Relaxed point defects in Cu2HgSiSe2S2 (C2)

Each is one defect in a periodic cell, named by the atoms that it adds and removes. Nearby atoms may have rearranged, and its site needn't be the most stable one. Unless it was free, the lattice is the bulk crystal's, which may come from another functional.

One Si vacancy (Cu12Hg6S12Se12Si5, charge -3, atomic moments summing to 0.8 μB), relaxed in HSE06:
47
Lattice="3.3774 -8.4078 4.9871 3.3774 8.4078 4.9871 -5.1453 0 9.9773" pbc="T T T"
S 0.493 1.163 2.166
Cu 1.18 2.776 3.553
Cu 1.021 -2.822 3.654
Se -0.52 -1.078 4.162
Hg 3.21 0.023 4.915
Hg 3.118 5.864 4.923
Hg 3.504 -5.804 5.261
Se 1.414 -4.025 5.737
Se 1.327 1.661 5.763
Cu -0.362 -0.144 6.326
S 3.785 -1.531 6.942
S -2.132 1.278 6.97
S 3.801 4.109 6.957
Si 2.082 -2.713 7.479
Si 2.09 2.959 7.486
S 0.379 -1.527 8.013
S 0.371 4.11 7.991
Cu -1.464 -2.808 8.631
Cu 4.528 -0.151 8.64
Cu -1.441 2.796 8.57
Se 2.756 -4.019 9.213
Se -3.16 -1.163 9.226
Se 2.862 1.66 9.204
Hg 0.741 -5.783 9.666
Hg 0.967 0.025 10.032
Hg 1.017 5.829 10.009
Se -1.125 -4.051 10.709
Se -1.08 1.609 10.701
Se 4.713 -1.049 10.828
Cu 3.16 -2.793 11.303
Cu -2.879 0.053 11.379
Cu 3.042 2.774 11.422
S 1.25 -1.595 12.033
S 1.246 4.098 11.995
Si -0.478 -8.281 12.464
Si -0.487 -2.75 12.46
Si -0.474 2.931 12.466
S 3.653 1.13 12.817
S -2.234 -1.597 12.891
S -2.179 4.105 12.946
Cu 1.876 0.028 13.581
Se 0.164 -4.037 14.221
Se 0.117 1.61 14.243
Se 2.198 -1.185 15.712
Cu 0.478 -2.816 16.322
Cu 0.469 2.803 16.368
S 1.164 1.262 17.947

One Si vacancy (Cu12Hg6S12Se12Si5, charge -4), relaxed in HSE06:
47
Lattice="3.3774 -8.4078 4.9871 3.3774 8.4078 4.9871 -5.1453 0 9.9773" pbc="T T T"
S 0.542 1.149 2.155
Cu 1.17 2.77 3.55
Cu 1.012 -2.783 3.669
Se -0.541 -1.043 4.135
Hg 3.202 0.022 4.928
Hg 3.105 5.825 4.942
Hg 3.503 -5.777 5.309
Se 1.437 -4.044 5.736
Se 1.322 1.657 5.768
Cu -0.356 -0.151 6.327
S 3.787 -1.54 6.95
S -2.135 1.27 6.97
S 3.814 4.105 6.979
Si 2.093 -2.747 7.478
Si 2.095 2.962 7.478
S 0.398 -1.543 8.011
S 0.373 4.101 7.982
Cu -1.453 -2.805 8.619
Cu 4.529 -0.149 8.639
Cu -1.443 2.786 8.56
Se 2.751 -4.037 9.226
Se -3.166 -1.179 9.223
Se 2.866 1.666 9.195
Hg 0.689 -5.767 9.633
Hg 0.989 0.021 10.024
Hg 1.086 5.819 10.006
Se -1.139 -4.035 10.721
Se -1.061 1.607 10.695
Se 4.731 -1.048 10.829
Cu 3.172 -2.786 11.296
Cu -2.837 0.021 11.367
Cu 3.014 2.77 11.421
S 1.262 -1.594 12.03
S 1.223 4.105 11.999
Si -0.478 -8.285 12.467
Si -0.478 -2.738 12.467
Si -0.478 2.93 12.469
S 3.647 1.14 12.802
S -2.22 -1.596 12.906
S -2.183 4.101 12.939
Cu 1.878 0.019 13.572
Se 0.18 -4.03 14.218
Se 0.108 1.61 14.244
Se 2.212 -1.184 15.715
Cu 0.491 -2.805 16.324
Cu 0.479 2.783 16.384
S 1.172 1.262 17.966
